Relaxed crystal structures

ThIr3P (I4mm), relaxed in r2SCAN:
{"group": "I4mm", "cell": {"a": 4.047, "c": 10.576}, "sites": [["Th", "2a", 0, 0, 0.985], ["Ir", "4b", 0, 0.5, 0.245], ["Ir", "2a", 0, 0, 0.5689], ["P", "2a", 0, 0, 0.3554]]}

ThIr3P (I4mm), relaxed in PBEsol:
{"group": "I4mm", "cell": {"a": 4.013, "c": 10.552}, "sites": [["Th", "2a", 0, 0, 0.985], ["Ir", "4b", 0, 0.5, 0.2441], ["Ir", "2a", 0, 0, 0.5709], ["P", "2a", 0, 0, 0.3573]]}

BaPt3P (P4/nmm), relaxed in r2SCAN:
{"group": "P4/nmm", "origin": 1, "cell": {"a": 5.979, "c": 5.45}, "sites": [["Ba", "2a", 0, 0, 0], ["Pt", "4e", 0.25, 0.25, 0.5], ["Pt", "2c", 0, 0.5, 0.1336], ["P", "2c", 0, 0.5, 0.7126]]}

BaPt3P (P4mm), relaxed in PBEsol:
{"group": "P4mm", "cell": {"a": 4.186, "c": 5.383}, "sites": [["Ba", "1a", 0, 0, 0], ["Pt", "2c", 0.5, 0, 0.4992], ["Pt", "1b", 0.5, 0.5, 0.1397], ["P", "1b", 0.5, 0.5, 0.7094]]}

BaPt3P (I4mm), relaxed in PBEsol:
{"group": "I4mm", "cell": {"a": 4.21, "c": 10.633}, "sites": [["Ba", "2a", 0, 0, 0], ["Pt", "4b", 0, 0.5, 0.2552], ["Pt", "2a", 0, 0, 0.5775], ["P", "2a", 0, 0, 0.3605]]}

LaIrP (P213), relaxed in PBEsol:
{"group": "P2_13", "cell": {"a": 6.258}, "sites": [["La", "4a", 0.1525, 0.1525, 0.1525], ["Ir", "4a", 0.833, 0.833, 0.833], ["P", "4a", 0.4262, 0.4262, 0.4262]]}
